Relaxed structures from a DFT study of gaseous IrI; name: iridium monoiodide

They can include metastable forms and fragments. An ion may have rearranged or come apart. Learned potentials proposed many of the starting structures.

The neutral form of IrI (1 I and 1 Ir atoms, triplet), relaxed in ωB97X-D3(BJ):
2
pbc="F F F"
Ir 1.204 -0.034 0.254
I -1.204 0.034 -0.254

The cation of IrI (1 I and 1 Ir atoms, charge +1, quartet), relaxed in ωB97X-D3(BJ):
2
pbc="F F F"
Ir 1.166 -0.049 0.205
I -1.166 0.049 -0.205

The anion of IrI (1 I and 1 Ir atoms, charge -1, quartet), relaxed in ωB97X-D3(BJ):
2
pbc="F F F"
Ir 1.294 -0.031 0.26
I -1.294 0.031 -0.26
